Relaxed structures from a DFT study of these cases:
- FC6H4NH2 adsorbed on amorphous Si3N4 with 4.3 NH2 and 4.3 NH per nm²
- the reaction FC6H4NH2 → C6H5FN* + H* (by N-H scission, opening one of the surface's Si-N bonds) on amorphous Si3N4 with 4.3 NH2 and 4.3 NH per nm²
- the reaction NH2* + FC6H4NH2 → C6H5FN* + NH3 on amorphous Si3N4 with 4.3 NH2 and 4.3 NH per nm²

They can include metastable forms and reference structures, such as a clean host or a free molecule. Learned potentials proposed many of the starting structures, and made any amorphous part.

A slab (C6FH34N47Si31), relaxed in r2SCAN+rVV10 with the first 39 atoms held:
119
Lattice="10.7284 0 0 0.5929 10.8538 0 0 0 30" pbc="T T F"
H 2.188 4.547 6
H 5.754 2.33 6.18
H 10.494 4.26 6.169
H 3.997 7.335 6.398
H 6.981 8.052 6.418
H 3.483 2.948 6.589
H 6.258 10.457 6.727
H 5.228 4.858 6.786
Si 1.007 4.578 6.898
H 1.956 8.568 7.009
H 10.335 1.802 7.178
N 3.734 6.919 7.282
Si 5.192 1.868 7.478
N 3.711 2.662 7.536
N 8.811 6.255 7.483
H 2.967 10.382 7.474
N 5.474 0.144 7.553
H 8.732 0.884 7.606
H 11.187 8.916 7.608
N 0.959 6.191 7.706
Si 7.428 7.49 7.714
N 8.138 0.096 7.828
Si 4.791 5.75 7.882
Si 2.231 7.385 7.867
N 10.335 8.554 8.019
N 1.193 3.546 8.276
Si 10.277 6.88 8.401
N 3.258 10.443 8.433
Si 10.619 2.415 8.501
N 6.178 6.616 8.522
Si 6.696 0.455 8.708
N 6.376 2.136 8.84
Si 2.89 3.427 8.774
Si 9.291 9.658 8.783
Si 8.696 4.95 8.914
N 7.897 8.588 8.904
N 9.094 3.269 8.985
N 3.942 4.813 9.137
N 2.371 7.853 9.543
Si 2.254 0.795 9.614
N 0.534 1.14 9.565
Si 3.472 9.263 9.64
Si 7.495 3.032 9.846
N 9.789 5.978 9.784
N 7.278 4.751 9.901
N 3.074 2.26 9.994
N 4.973 8.639 9.992
Si 6.622 8.93 10.006
Si 6.407 6.204 10.218
N 7.097 10.531 10.336
N 9.65 10.516 10.304
Si 3.927 5.071 10.829
N 3.394 10.563 10.816
Si 10.524 0.265 10.902
Si 2.005 7.063 11.113
N 6.941 7.641 11.145
N 5 6.272 11.232
N 2.312 5.331 11.298
Si 10.044 5.754 11.437
N 7.786 2.472 11.468
Si 8.426 10.295 11.485
Si 3.646 2.433 11.621
N 4.642 3.768 11.607
Si 4.786 7.947 11.63
N 0.955 9.677 11.625
N 10.513 4.114 11.774
N 0.414 7.034 11.755
N 3.079 8.012 12.143
N 4.721 1.24 12.23
N 10.465 1.355 12.276
Si 9.434 2.778 12.263
N 8.97 8.814 12.308
Si 4.329 10.697 12.286
Si 1.427 4.23 12.368
Si 10.641 8.546 12.406
Si 6.436 1.732 12.529
H 5.088 3.983 12.496
N 8.757 6.042 12.531
N 2.206 2.685 12.573
Si 7.897 7.496 12.567
N 5.224 9.28 12.701
N 7.255 0.26 12.854
Si 2.134 9.343 12.851
H 6.183 9.578 12.868
H 8.439 5.249 13.078
Si 1.254 1.383 13.259
N 2.907 10.816 13.339
H 7.811 0.16 13.705
N 6.227 2.821 13.83
N 9.074 3.253 13.896
N 0.85 8.759 13.877
N 1.284 4.815 14.003
N 7.032 7.473 14.041
H 0.919 5.757 14.081
H 7.034 3.327 14.167
H 6.161 7.952 14.201
H 9.842 3.789 14.291
H 8.816 2.519 14.544
H 2.137 4.756 14.548
H 5.621 2.522 14.583
H 0.981 8.044 14.579
H 7.172 6.703 14.673
N 0.825 1.629 14.919
H 0.635 2.591 15.174
H 9.549 9.813 15.222
H 9.813 0.41 15.429
N 9.499 10.805 15.389
H 1.559 1.281 15.526
H 7.102 9.723 15.574
C 7.852 0.455 16.127
C 7.198 10.665 16.103
C 5.498 0.382 16.713
H 5.125 10.747 16.686
C 7.963 1.672 16.813
H 8.928 2.163 16.875
C 5.637 1.602 17.352
C 6.855 2.251 17.421
F 4.552 2.167 17.937
H 6.935 3.19 17.954

A slab (C6FH34N47Si31), relaxed in r2SCAN+rVV10 with the first 39 atoms held:
119
Lattice="10.7284 0 0 0.5929 10.8538 0 0 0 30" pbc="T T F"
H 2.188 4.547 6
H 5.754 2.33 6.18
H 10.494 4.26 6.169
H 3.997 7.335 6.398
H 6.981 8.052 6.418
H 3.483 2.948 6.589
H 6.258 10.457 6.727
H 5.228 4.858 6.786
Si 1.007 4.578 6.898
H 1.956 8.568 7.009
H 10.335 1.802 7.178
N 3.734 6.919 7.282
Si 5.192 1.868 7.478
N 3.711 2.662 7.536
N 8.811 6.255 7.483
H 2.967 10.382 7.474
N 5.474 0.144 7.553
H 8.732 0.884 7.606
H 11.187 8.916 7.608
N 0.959 6.191 7.706
Si 7.428 7.49 7.714
N 8.138 0.096 7.828
Si 4.791 5.75 7.882
Si 2.231 7.385 7.867
N 10.335 8.554 8.019
N 1.193 3.546 8.276
Si 10.277 6.88 8.401
N 3.258 10.443 8.433
Si 10.619 2.415 8.501
N 6.178 6.616 8.522
Si 6.696 0.455 8.708
N 6.376 2.136 8.84
Si 2.89 3.427 8.774
Si 9.291 9.658 8.783
Si 8.696 4.95 8.914
N 7.897 8.588 8.904
N 9.094 3.269 8.985
N 3.942 4.813 9.137
N 2.371 7.853 9.543
Si 2.257 0.794 9.617
N 0.536 1.143 9.573
Si 3.484 9.261 9.631
Si 7.498 3.028 9.839
N 9.803 5.958 9.786
N 7.273 4.739 9.891
N 3.08 2.257 9.991
N 4.977 8.628 10.005
Si 6.637 8.912 10.038
Si 6.426 6.2 10.218
N 7.096 10.528 10.337
N 9.642 10.526 10.319
Si 3.917 5.1 10.821
N 3.416 10.557 10.811
Si 10.517 0.278 10.911
Si 1.963 7.066 11.098
N 7.04 7.588 11.097
N 5.013 6.284 11.25
N 2.291 5.346 11.263
Si 10.035 5.741 11.448
N 7.788 2.46 11.464
Si 8.414 10.339 11.503
Si 3.647 2.448 11.615
N 4.632 3.791 11.593
Si 4.703 7.945 11.62
N 0.952 9.691 11.628
N 10.531 4.113 11.832
N 11.107 7.055 11.752
N 3.031 7.993 12.141
N 4.73 1.269 12.237
N 10.464 1.356 12.297
Si 9.429 2.787 12.291
Si 4.367 10.707 12.268
Si 1.469 4.262 12.395
Si 10.628 8.568 12.416
N 8.951 8.867 12.38
Si 6.435 1.782 12.531
H 5.061 4.041 12.476
N 8.721 6.02 12.504
N 2.219 2.692 12.567
Si 7.911 7.506 12.554
N 5.261 9.283 12.591
Si 2.144 9.364 12.837
N 7.354 0.385 12.895
Si 1.267 1.412 13.247
H 8.615 5.339 13.25
N 2.933 10.831 13.324
H 5.697 9.099 13.49
H 7.636 10.604 13.623
N 6.194 2.832 13.86
N 8.998 3.246 13.911
N 1.629 4.978 13.95
N 0.866 8.777 13.882
N 7.021 7.616 14.028
H 6.855 3.539 14.142
H 1.339 5.938 14.058
H 5.31 2.863 14.339
H 6.43 6.838 14.291
H 9.847 3.462 14.426
H 8.841 0.387 14.489
H 8.507 2.547 14.457
H 1.011 8.043 14.562
H 1.36 4.415 14.745
N 0.817 1.897 14.838
H 7.532 7.938 14.842
H 10.513 10.128 15.025
H 10.771 1.393 15.265
N 9.779 10.773 15.325
H 1.596 1.878 15.485
H 6.689 0.797 15.619
C 8.757 10.13 16.017
C 7.474 10.694 16.096
H 9.978 8.475 16.645
C 8.989 8.917 16.681
C 6.451 10.053 16.782
H 5.456 10.479 16.832
C 7.973 8.278 17.383
C 6.715 8.851 17.413
H 8.15 7.342 17.897
F 5.721 8.222 18.078

A slab (C6FH34N47Si31), relaxed in r2SCAN+rVV10 with the first 39 atoms held:
119
Lattice="10.7284 0 0 0.5929 10.8538 0 0 0 30" pbc="T T F"
H 2.188 4.547 6
H 5.754 2.33 6.18
H 10.494 4.26 6.169
H 3.997 7.335 6.398
H 6.981 8.052 6.418
H 3.483 2.948 6.589
H 6.258 10.457 6.727
H 5.228 4.858 6.786
Si 1.007 4.578 6.898
H 1.956 8.568 7.009
H 10.335 1.802 7.178
N 3.734 6.919 7.282
Si 5.192 1.868 7.478
N 3.711 2.662 7.536
N 8.811 6.255 7.483
H 2.967 10.382 7.474
N 5.474 0.144 7.553
H 8.732 0.884 7.606
H 11.187 8.916 7.608
N 0.959 6.191 7.706
Si 7.428 7.49 7.714
N 8.138 0.096 7.828
Si 4.791 5.75 7.882
Si 2.231 7.385 7.867
N 10.335 8.554 8.019
N 1.193 3.546 8.276
Si 10.277 6.88 8.401
N 3.258 10.443 8.433
Si 10.619 2.415 8.501
N 6.178 6.616 8.522
Si 6.696 0.455 8.708
N 6.376 2.136 8.84
Si 2.89 3.427 8.774
Si 9.291 9.658 8.783
Si 8.696 4.95 8.914
N 7.897 8.588 8.904
N 9.094 3.269 8.985
N 3.942 4.813 9.137
N 2.371 7.853 9.543
Si 2.263 0.795 9.616
N 0.542 1.139 9.56
Si 3.487 9.261 9.629
Si 7.497 3.029 9.838
N 9.802 5.963 9.786
N 7.274 4.741 9.892
N 3.078 2.264 10
N 4.981 8.625 9.996
Si 6.64 8.918 10.041
Si 6.426 6.201 10.218
N 7.102 10.531 10.343
N 9.645 10.523 10.312
Si 3.92 5.098 10.822
N 3.428 10.559 10.808
Si 10.524 0.268 10.894
Si 1.964 7.072 11.101
N 7.031 7.593 11.107
N 5.011 6.284 11.247
N 2.299 5.348 11.284
Si 10.033 5.744 11.446
N 7.79 2.455 11.453
Si 8.425 10.337 11.509
Si 3.657 2.449 11.624
N 4.637 3.795 11.604
Si 4.709 7.946 11.615
N 0.966 9.68 11.601
N 10.524 4.107 11.81
N 11.112 7.05 11.763
N 3.036 7.998 12.136
N 4.741 1.27 12.239
N 10.483 1.356 12.266
Si 9.426 2.77 12.269
Si 4.382 10.707 12.262
Si 1.451 4.253 12.375
Si 10.639 8.577 12.419
N 8.966 8.862 12.362
Si 6.45 1.773 12.549
H 5.061 4.06 12.485
N 8.724 6.021 12.51
N 2.227 2.701 12.587
Si 7.923 7.512 12.552
N 5.259 9.279 12.589
Si 2.145 9.374 12.827
N 7.382 0.384 12.894
Si 1.268 1.399 13.225
H 8.595 5.325 13.238
N 2.944 10.836 13.315
H 5.797 9.124 13.437
H 7.873 10.685 13.732
N 6.228 2.814 13.882
N 9.002 3.217 13.893
N 0.865 8.82 13.869
N 1.518 4.956 13.969
H 1.105 5.879 14.04
N 7.069 7.679 14.04
H 6.861 3.573 14.079
H 5.312 2.979 14.266
H 6.383 6.991 14.328
H 8.467 2.525 14.406
H 9.844 3.395 14.43
H 3.257 7.073 14.552
H 0.963 8.183 14.646
H 1.116 4.353 14.681
N 0.78 1.834 14.832
H 7.625 7.938 14.844
H 3.302 4.76 14.898
H 10.708 1.306 15.161
N 4.174 4.766 15.434
C 3.939 7.174 15.388
H 3.851 9.332 15.422
H 1.525 1.705 15.506
C 4.275 8.435 15.861
C 4.496 6.018 15.952
H 4.219 4.02 16.113
C 5.184 8.537 16.897
C 5.418 6.162 16.996
H 5.868 5.279 17.44
F 5.529 9.766 17.356
C 5.765 7.421 17.469
H 6.476 7.54 18.278

A slab (C6FH34N47Si31), relaxed in r2SCAN+rVV10 with the first 39 atoms held:
119
Lattice="10.7284 0 0 0.5929 10.8538 0 0 0 30" pbc="T T F"
H 2.188 4.547 6
H 5.754 2.33 6.18
H 10.494 4.26 6.169
H 3.997 7.335 6.398
H 6.981 8.052 6.418
H 3.483 2.948 6.589
H 6.258 10.457 6.727
H 5.228 4.858 6.786
Si 1.007 4.578 6.898
H 1.956 8.568 7.009
H 10.335 1.802 7.178
N 3.734 6.919 7.282
Si 5.192 1.868 7.478
N 3.711 2.662 7.536
N 8.811 6.255 7.483
H 2.967 10.382 7.474
N 5.474 0.144 7.553
H 8.732 0.884 7.606
H 11.187 8.916 7.608
N 0.959 6.191 7.706
Si 7.428 7.49 7.714
N 8.138 0.096 7.828
Si 4.791 5.75 7.882
Si 2.231 7.385 7.867
N 10.335 8.554 8.019
N 1.193 3.546 8.276
Si 10.277 6.88 8.401
N 3.258 10.443 8.433
Si 10.619 2.415 8.501
N 6.178 6.616 8.522
Si 6.696 0.455 8.708
N 6.376 2.136 8.84
Si 2.89 3.427 8.774
Si 9.291 9.658 8.783
Si 8.696 4.95 8.914
N 7.897 8.588 8.904
N 9.094 3.269 8.985
N 3.942 4.813 9.137
N 2.371 7.853 9.543
Si 2.254 0.797 9.61
N 0.534 1.142 9.568
Si 3.473 9.263 9.639
Si 7.492 3.032 9.843
N 9.796 5.97 9.789
N 7.275 4.749 9.898
N 3.075 2.262 9.993
N 4.975 8.639 9.991
Si 6.624 8.929 10.008
Si 6.407 6.204 10.219
N 7.102 10.532 10.341
N 9.651 10.515 10.305
Si 3.917 5.087 10.823
N 3.398 10.566 10.807
Si 10.528 0.256 10.903
Si 1.997 7.082 11.118
N 6.95 7.637 11.14
N 4.998 6.277 11.234
N 2.303 5.347 11.286
Si 10.051 5.748 11.448
N 7.77 2.461 11.465
Si 8.433 10.296 11.488
Si 3.643 2.438 11.618
N 4.633 3.78 11.605
Si 4.776 7.952 11.633
N 0.965 9.67 11.62
N 10.523 4.105 11.804
N 0.408 7.043 11.764
N 3.078 8.024 12.147
N 4.719 1.246 12.223
N 10.453 1.346 12.279
Si 9.42 2.778 12.269
N 8.964 8.822 12.319
Si 4.323 10.703 12.273
Si 1.454 4.251 12.379
Si 10.64 8.556 12.424
Si 6.424 1.743 12.528
H 5.056 4.033 12.49
N 8.744 6.028 12.517
N 2.209 2.686 12.571
Si 7.902 7.487 12.557
N 5.232 9.293 12.686
H 6.196 9.596 12.791
N 7.261 0.277 12.859
Si 2.131 9.354 12.874
Si 1.246 1.4 13.233
H 8.524 5.265 13.152
N 2.909 10.838 13.323
H 7.602 0.016 13.771
N 6.211 2.76 13.883
N 8.987 3.248 13.883
N 0.834 8.803 13.881
N 1.552 4.939 13.961
N 6.978 7.414 14.004
H 6.806 3.538 14.114
H 1.186 5.875 14.082
H 6.422 8.195 14.314
H 8.443 2.579 14.416
H 5.346 2.739 14.398
H 9.828 3.436 14.42
H 4.795 6.524 14.497
H 1.221 4.334 14.704
H 3.48 5.496 14.678
H 0.925 8.202 14.689
N 0.768 1.863 14.831
H 7.422 6.964 14.793
N 4.099 6.162 15.138
H 4.576 8.807 15.134
H 10.748 1.299 15.217
H 1.536 1.827 15.492
C 3.385 7.146 15.813
C 3.758 8.496 15.771
H 3.333 10.504 16.417
C 3.052 9.461 16.478
C 2.269 6.798 16.591
H 1.981 5.756 16.664
C 1.952 9.082 17.219
C 1.547 7.761 17.285
H 0.685 7.492 17.883
F 1.242 10.028 17.88

A slab (C6FH34N47Si31), relaxed in r2SCAN+rVV10 with the first 39 atoms held:
119
Lattice="10.7284 0 0 0.5929 10.8538 0 0 0 30" pbc="T T F"
H 2.188 4.547 6
H 5.754 2.33 6.18
H 10.494 4.26 6.169
H 3.997 7.335 6.398
H 6.981 8.052 6.418
H 3.483 2.948 6.589
H 6.258 10.457 6.727
H 5.228 4.858 6.786
Si 1.007 4.578 6.898
H 1.956 8.568 7.009
H 10.335 1.802 7.178
N 3.734 6.919 7.282
Si 5.192 1.868 7.478
N 3.711 2.662 7.536
N 8.811 6.255 7.483
H 2.967 10.382 7.474
N 5.474 0.144 7.553
H 8.732 0.884 7.606
H 11.187 8.916 7.608
N 0.959 6.191 7.706
Si 7.428 7.49 7.714
N 8.138 0.096 7.828
Si 4.791 5.75 7.882
Si 2.231 7.385 7.867
N 10.335 8.554 8.019
N 1.193 3.546 8.276
Si 10.277 6.88 8.401
N 3.258 10.443 8.433
Si 10.619 2.415 8.501
N 6.178 6.616 8.522
Si 6.696 0.455 8.708
N 6.376 2.136 8.84
Si 2.89 3.427 8.774
Si 9.291 9.658 8.783
Si 8.696 4.95 8.914
N 7.897 8.588 8.904
N 9.094 3.269 8.985
N 3.942 4.813 9.137
N 2.371 7.853 9.543
Si 2.258 0.795 9.617
N 0.535 1.134 9.561
Si 3.482 9.262 9.629
Si 7.498 3.03 9.836
N 9.803 5.96 9.788
N 7.274 4.742 9.892
N 3.076 2.259 9.995
N 4.977 8.629 10.003
Si 6.637 8.915 10.036
Si 6.42 6.197 10.213
N 7.1 10.528 10.341
N 9.646 10.508 10.319
Si 3.916 5.095 10.826
N 3.419 10.557 10.81
Si 10.522 0.267 10.902
Si 1.962 7.067 11.102
N 7.039 7.586 11.091
N 5.01 6.285 11.247
N 2.288 5.345 11.267
Si 10.045 5.739 11.45
N 7.794 2.465 11.453
Si 8.42 10.335 11.509
Si 3.652 2.446 11.621
N 4.628 3.792 11.599
Si 4.693 7.944 11.614
N 0.956 9.683 11.628
N 10.53 4.109 11.823
N 11.108 7.057 11.76
N 3.03 7.994 12.146
N 4.743 1.265 12.233
N 10.481 1.353 12.271
Si 9.438 2.77 12.275
Si 4.377 10.706 12.262
Si 1.467 4.253 12.397
Si 10.629 8.571 12.429
N 8.946 8.858 12.396
Si 6.452 1.785 12.533
H 5.077 4.004 12.487
N 8.752 6.031 12.532
Si 7.908 7.496 12.538
N 2.222 2.686 12.578
N 5.266 9.273 12.589
Si 2.14 9.365 12.847
N 7.39 0.401 12.883
Si 1.269 1.395 13.239
H 8.524 5.288 13.183
N 2.948 10.823 13.325
H 5.756 9.134 13.465
H 7.824 10.689 13.702
N 6.19 2.905 13.801
N 9.018 3.185 13.916
N 0.853 8.798 13.892
N 1.595 4.952 13.963
H 6.188 6.908 14.039
N 6.976 7.549 14.017
H 1.207 5.871 14.114
H 6.985 3.391 14.192
H 8.68 2.386 14.447
H 9.855 3.506 14.393
H 5.485 2.677 14.486
H 0.988 8.08 14.59
H 1.427 4.337 14.747
N 0.785 1.807 14.842
H 7.546 7.332 14.827
H 10.648 1.369 15.138
H 7.236 9.662 15.373
H 1.505 1.626 15.532
H 4.865 10.337 15.643
H 9.559 10.264 15.609
C 7.001 10.592 15.883
C 5.074 0.094 16.043
N 8.78 0.279 16.092
C 7.436 0.555 16.365
C 4.775 1.254 16.731
H 9.406 0.407 16.873
F 3.477 1.607 16.901
C 7.093 1.717 17.066
C 5.764 2.064 17.262
H 7.879 2.365 17.439
H 5.491 2.963 17.8

A slab (C6FH34N47Si31), relaxed in r2SCAN+rVV10 with the first 39 atoms held:
119
Lattice="10.7284 0 0 0.5929 10.8538 0 0 0 30" pbc="T T F"
H 2.188 4.547 6
H 5.754 2.33 6.18
H 10.494 4.26 6.169
H 3.997 7.335 6.398
H 6.981 8.052 6.418
H 3.483 2.948 6.589
H 6.258 10.457 6.727
H 5.228 4.858 6.786
Si 1.007 4.578 6.898
H 1.956 8.568 7.009
H 10.335 1.802 7.178
N 3.734 6.919 7.282
Si 5.192 1.868 7.478
N 3.711 2.662 7.536
N 8.811 6.255 7.483
H 2.967 10.382 7.474
N 5.474 0.144 7.553
H 8.732 0.884 7.606
H 11.187 8.916 7.608
N 0.959 6.191 7.706
Si 7.428 7.49 7.714
N 8.138 0.096 7.828
Si 4.791 5.75 7.882
Si 2.231 7.385 7.867
N 10.335 8.554 8.019
N 1.193 3.546 8.276
Si 10.277 6.88 8.401
N 3.258 10.443 8.433
Si 10.619 2.415 8.501
N 6.178 6.616 8.522
Si 6.696 0.455 8.708
N 6.376 2.136 8.84
Si 2.89 3.427 8.774
Si 9.291 9.658 8.783
Si 8.696 4.95 8.914
N 7.897 8.588 8.904
N 9.094 3.269 8.985
N 3.942 4.813 9.137
N 2.371 7.853 9.543
Si 2.253 0.801 9.609
N 0.534 1.139 9.571
Si 3.467 9.265 9.643
Si 7.494 3.031 9.842
N 9.786 5.98 9.783
N 7.277 4.748 9.9
N 3.063 2.271 10.007
N 4.973 8.647 9.998
Si 6.624 8.93 10.008
Si 6.406 6.201 10.218
N 7.111 10.532 10.339
N 9.675 10.5 10.308
Si 3.916 5.078 10.826
N 3.396 10.571 10.803
Si 10.551 0.241 10.922
Si 2.001 7.074 11.116
N 6.937 7.641 11.149
N 4.997 6.272 11.229
N 2.303 5.336 11.289
Si 10.046 5.75 11.433
N 7.774 2.451 11.46
Si 8.445 10.293 11.479
Si 3.635 2.447 11.635
N 4.639 3.776 11.609
Si 4.774 7.944 11.629
N 0.993 9.675 11.684
N 10.512 4.106 11.758
N 0.408 7.041 11.75
N 3.08 8.004 12.149
N 4.713 1.245 12.229
N 10.459 1.351 12.282
Si 9.43 2.782 12.262
N 8.971 8.82 12.297
Si 4.303 10.706 12.269
Si 1.417 4.255 12.388
Si 10.645 8.554 12.41
Si 6.427 1.732 12.513
H 5.077 4.016 12.492
N 8.745 6.031 12.511
N 2.213 2.712 12.618
Si 7.913 7.495 12.55
N 5.219 9.291 12.704
H 6.185 9.602 12.785
N 7.252 0.259 12.852
Si 2.152 9.296 12.988
H 8.499 5.263 13.129
Si 1.244 1.405 13.258
N 2.905 10.842 13.328
H 7.638 0.03 13.756
N 6.229 2.784 13.844
N 9.033 3.284 13.881
N 0.778 8.753 13.914
N 1.239 4.904 13.975
H 0.942 5.871 14.011
N 7.035 7.442 14.027
H 6.971 3.387 14.17
H 9.889 3.636 14.312
H 6.519 8.239 14.362
H 8.709 2.535 14.482
H 5.501 2.595 14.512
H 4.867 6.491 14.5
H 4.308 8.836 14.483
H 2.032 4.791 14.591
H 0.855 8.053 14.638
H 7.51 6.984 14.792
N 0.732 1.793 14.852
N 3.439 8.686 14.996
H 0.129 1.106 15.286
C 4.127 6.375 15.285
H 1.459 2.06 15.503
H 3.195 9.499 15.546
H 4.617 4.311 15.647
C 3.331 7.46 15.662
C 3.996 5.152 15.927
C 2.383 7.286 16.676
C 3.05 5.01 16.926
H 1.76 8.122 16.975
C 2.236 6.058 17.311
F 2.909 3.807 17.531
H 1.503 5.913 18.094

A slab (H28N46Si31), relaxed in r2SCAN+rVV10 with the first 39 atoms held:
105
Lattice="10.7284 0 0 0.5929 10.8538 0 0 0 30" pbc="T T F"
H 2.188 4.547 6
H 5.754 2.33 6.18
H 10.494 4.261 6.169
H 3.997 7.335 6.398
H 6.981 8.052 6.417
H 3.483 2.948 6.589
H 6.258 10.457 6.727
H 5.228 4.859 6.786
Si 1.007 4.577 6.898
H 1.956 8.568 7.009
H 10.335 1.802 7.178
N 3.734 6.919 7.282
Si 5.192 1.868 7.478
N 3.711 2.662 7.536
N 8.811 6.255 7.483
H 2.967 10.382 7.474
N 5.474 0.144 7.553
H 8.732 0.884 7.606
H 11.187 8.916 7.608
N 0.959 6.191 7.706
Si 7.428 7.49 7.714
N 8.138 0.096 7.828
Si 4.791 5.75 7.882
Si 2.231 7.385 7.867
N 10.335 8.554 8.019
N 1.193 3.546 8.275
Si 10.277 6.88 8.401
N 3.258 10.443 8.433
Si 10.619 2.415 8.501
N 6.178 6.616 8.522
Si 6.697 0.455 8.707
N 6.376 2.136 8.839
Si 2.889 3.427 8.774
Si 9.291 9.658 8.783
Si 8.696 4.95 8.914
N 7.897 8.588 8.904
N 9.094 3.269 8.985
N 3.942 4.813 9.137
N 2.371 7.853 9.543
Si 2.26 0.794 9.616
N 0.538 1.137 9.561
Si 3.485 9.261 9.629
Si 7.496 3.029 9.838
N 9.803 5.96 9.787
N 7.274 4.741 9.892
N 3.076 2.261 9.997
N 4.979 8.626 9.999
Si 6.638 8.917 10.039
Si 6.423 6.199 10.216
N 7.101 10.53 10.344
N 9.643 10.519 10.316
Si 3.916 5.099 10.823
N 3.425 10.559 10.807
Si 10.523 0.267 10.897
Si 1.961 7.07 11.101
N 7.038 7.588 11.097
N 5.012 6.284 11.249
N 2.29 5.348 11.267
N 7.787 2.459 11.458
Si 10.04 5.742 11.45
Si 8.422 10.339 11.51
Si 3.652 2.449 11.621
N 4.63 3.794 11.597
Si 4.698 7.945 11.615
N 0.963 9.682 11.611
N 10.53 4.113 11.831
N 11.108 7.057 11.759
N 3.032 7.995 12.142
N 4.74 1.269 12.239
N 10.479 1.355 12.269
Si 9.435 2.774 12.274
Si 4.377 10.706 12.262
Si 1.469 4.264 12.397
Si 10.634 8.577 12.423
N 8.956 8.863 12.376
Si 6.447 1.776 12.54
H 5.078 4.025 12.477
N 8.73 6.024 12.515
Si 7.918 7.507 12.541
N 2.223 2.695 12.581
N 5.262 9.277 12.586
Si 2.143 9.368 12.838
N 7.383 0.39 12.898
Si 1.269 1.399 13.224
H 8.58 5.321 13.23
N 2.943 10.832 13.316
H 5.765 9.12 13.452
H 7.842 10.67 13.719
N 6.192 2.86 13.837
N 9.004 3.197 13.909
N 0.857 8.816 13.876
N 1.61 4.982 13.954
N 7.026 7.63 14.031
H 1.292 5.934 14.062
H 6.913 3.468 14.192
H 6.366 6.887 14.227
H 8.567 2.433 14.414
H 5.366 2.79 14.406
H 9.851 3.428 14.42
H 0.962 8.151 14.628
H 1.355 4.412 14.748
N 0.785 1.83 14.833
H 7.614 7.754 14.846
H 10.744 1.267 15.178
H 1.548 1.736 15.493

A slab (H28N46Si31), relaxed in r2SCAN+rVV10 with the first 39 atoms held:
105
Lattice="10.7284 0 0 0.5929 10.8538 0 0 0 30" pbc="T T F"
H 2.188 4.547 6
H 5.754 2.33 6.18
H 10.494 4.26 6.169
H 3.997 7.335 6.398
H 6.981 8.052 6.418
H 3.483 2.948 6.589
H 6.258 10.457 6.727
H 5.228 4.858 6.786
Si 1.007 4.578 6.898
H 1.956 8.568 7.009
H 10.335 1.802 7.178
N 3.734 6.919 7.282
Si 5.192 1.868 7.478
N 3.711 2.662 7.536
N 8.811 6.255 7.483
H 2.967 10.382 7.474
N 5.474 0.144 7.553
H 8.732 0.884 7.606
H 11.187 8.916 7.608
N 0.959 6.191 7.706
Si 7.428 7.49 7.714
N 8.138 0.096 7.828
Si 4.791 5.75 7.882
Si 2.231 7.385 7.867
N 10.335 8.554 8.019
N 1.193 3.546 8.276
Si 10.277 6.88 8.401
N 3.258 10.443 8.433
Si 10.619 2.415 8.501
N 6.178 6.616 8.522
Si 6.696 0.455 8.708
N 6.376 2.136 8.84
Si 2.89 3.427 8.774
Si 9.291 9.658 8.783
Si 8.696 4.95 8.914
N 7.897 8.588 8.904
N 9.094 3.269 8.985
N 3.942 4.813 9.137
N 2.371 7.853 9.543
Si 2.262 0.795 9.617
N 0.54 1.136 9.56
Si 3.485 9.261 9.629
Si 7.498 3.028 9.839
N 9.795 5.971 9.783
N 7.276 4.74 9.895
N 3.078 2.261 9.998
N 4.979 8.625 9.998
Si 6.638 8.918 10.039
Si 6.423 6.198 10.214
N 7.103 10.531 10.345
N 9.648 10.519 10.317
Si 3.92 5.09 10.826
N 3.427 10.559 10.809
Si 10.53 0.269 10.903
Si 1.965 7.062 11.103
N 7.033 7.589 11.098
N 5.012 6.28 11.247
N 2.296 5.337 11.283
Si 10.031 5.746 11.437
N 7.793 2.456 11.459
Si 8.427 10.337 11.51
Si 3.649 2.446 11.627
N 4.632 3.788 11.602
Si 4.704 7.942 11.612
N 0.964 9.678 11.615
N 10.512 4.111 11.775
N 11.11 7.047 11.761
N 3.037 7.985 12.143
N 4.74 1.269 12.249
N 10.495 1.36 12.27
Si 9.448 2.764 12.264
Si 4.379 10.703 12.266
Si 1.427 4.235 12.37
Si 10.637 8.571 12.425
N 8.959 8.86 12.375
Si 6.455 1.772 12.542
H 5.103 4.007 12.476
N 8.731 6.027 12.513
Si 7.917 7.509 12.541
N 2.211 2.695 12.579
N 5.267 9.274 12.583
Si 2.146 9.356 12.838
N 7.389 0.387 12.9
H 8.533 5.307 13.196
Si 1.288 1.38 13.27
N 2.949 10.811 13.322
H 5.756 9.113 13.457
H 7.866 10.673 13.726
N 6.219 2.889 13.821
N 9.085 3.231 13.907
N 0.864 8.795 13.877
N 1.297 4.838 13.994
N 7.03 7.624 14.034
H 1.101 5.827 14.083
H 7.016 3.382 14.197
H 6.395 6.862 14.241
H 9.859 3.765 14.299
H 8.841 2.47 14.529
H 5.484 2.713 14.488
H 2.056 4.58 14.61
H 0.974 8.112 14.612
H 7.62 7.773 14.842
N 0.966 1.629 14.93
H 0.245 2.25 15.254
H 1.023 0.798 15.5
